Relaxed point defects in TiNbN2 (P4/mmm)

Each is one defect in a periodic cell, named by the atoms that it adds and removes. Nearby atoms may have rearranged, and its site needn't be the most stable one. Unless it was free, the lattice is the bulk crystal's, which may come from another functional.

S in place of one N atom (N35Nb18STi18), relaxed in r2SCAN:
72
Lattice="-3.0655 -3.0655 8.6472 6.1311 -6.1311 4.3236 3.0655 9.1966 0" pbc="T T T"
N -0.067 -0.014 2.118
N 3.114 0.018 2.13
Nb 4.607 4.535 2.123
Nb 1.516 4.673 2.137
Nb 1.545 -1.444 2.174
Nb 4.588 1.57 2.153
N 2.991 3.057 2.196
N 3.152 6.124 2.162
N 6.112 6.128 2.178
Nb 1.523 1.442 2.425
N 4.59 -4.605 4.321
Ti 3.077 -3.048 4.332
N 1.522 -1.544 4.334
N 4.529 -1.445 4.305
Ti 0 0 4.324
Ti 3.058 -0.007 4.323
Ti 6.138 0.009 4.296
N 4.581 1.542 4.322
N 7.584 1.468 4.346
Ti 0.01 3.083 4.323
Ti 3.064 3.082 4.318
Ti 6.109 3.069 4.302
N 1.533 4.598 4.324
N 4.594 4.598 4.328
Ti 3.055 6.114 4.325
Ti 5.954 -2.901 4.386
N 1.532 1.542 4.45
Nb -1.523 -1.442 6.222
Nb 4.603 -4.568 6.47
Nb 1.546 -4.534 6.518
N -0.058 -3.05 6.461
N 3.066 -3.066 6.485
N 6.189 -3.081 6.51
Nb 1.528 -1.563 6.5
Nb 4.585 -1.597 6.453
N 0.067 0.014 6.529
N 3.05 0.006 6.511
N 6.054 -0.017 6.479
Nb 7.666 1.427 6.492
Nb 4.598 1.533 6.485
Nb 1.531 1.638 6.479
N -0.087 3.072 6.485
N 3.143 3.083 6.492
N 6.147 3.06 6.46
Nb 1.55 4.523 6.51
N 7.664 1.523 8.521
Ti 3.073 -6.124 8.648
N 4.609 -4.587 8.636
Ti 0.177 -3.231 8.584
Ti 3.054 -3.083 8.639
S -1.533 -1.533 8.647
N 1.541 -1.526 8.649
N 4.602 -1.533 8.643
N 4.616 1.524 8.649
N 1.613 1.597 8.625
Ti 0 3.066 8.647
N 1.602 -4.686 8.666
Ti 3.087 -0.004 8.669
Ti 6.132 -0.017 8.653
Ti 0.175 0.172 8.724
Ti 3.059 3.056 8.675
N 1.535 4.608 8.663
N 3.017 -6.149 10.841
Nb 4.586 -4.687 10.796
Nb 1.533 -4.598 10.809
N 3.085 -3.062 10.792
Nb 4.59 -1.469 10.847
N 3.066 0 10.809
N 6.206 0.009 10.775
Nb 4.609 1.496 10.818
Ti 5.956 -0.172 12.894
N 4.596 -4.608 12.955
